Crystal record: Li3MgSc4Pt4 (P-1)

Li3MgSc4Pt4 was built from MgScPt (Cmcm; itself a constructed crystal) by replacing 75% of the Mg by Li in an ordered pattern.

Method
Structure relaxed by r2SCAN in a DFT program. Relaxed separately: PBEsol and the machine-learned potential PET-MAD-S 1.6.

Computing times, on virtual CPUs of a shared AMD EPYC server
Method | k-points | One run
r2SCAN | 7×5×5 | 2 min on 1 CPU
PBEsol | 7×5×5 | 84 s on 1 CPU
PET-MAD-S 1.6 | n/a | under 1 s on 1 CPU
One run is the wall time to compute the 12-atom cell from scratch, at fixed geometry with those k-points, plus any analysis of its bands, orbitals and charges, which differs between methods.

The density of states is a broadened average over interpolated bands, and can be 20% or more from the value at the Fermi level itself.

Structure
The crystal is triclinic (P-1). Its primitive cell in POSCAR format:
Li3MgSc4Pt4
1.0
3.2939 3.9308 -0.036
-1.8736 3.8344 5.255
1.7918 -3.8711 5.2534
Mg Li Sc Pt
1 3 4 4
Direct
0 0 0
0 0.5 0.5
0.9949 0.2571 0.2561
0.0051 0.7429 0.7439
0.4111 0.2742 0.9777
0.4167 0.7703 0.4805
0.5889 0.7258 0.0223
0.5833 0.2297 0.5195
0.7918 0.4281 0.8259
0.791 0.9304 0.3239
0.2082 0.5719 0.1741
0.209 0.0696 0.6761

Properties
Property | r2SCAN | PBEsol | PET-MAD-S 1.6
Formation energy (eV/atom) | −0.922 | −0.829 | −0.932
Volume per atom (Å³) | 17.42 | 17.05 | 17.41
Bulk modulus (GPa) | n/a | 98 | 89
Density of states within 0.4 eV of E_F (states/eV per atom) | 0.58 | 0.61 | n/a
Shear modulus (GPa) | n/a | 35 | 35
Debye temperature from elasticity (K) | n/a | 269 | 270

It has no band gap in r2SCAN.

Stability
At 0 K, r2SCAN finds no imaginary vibration at the zone centre.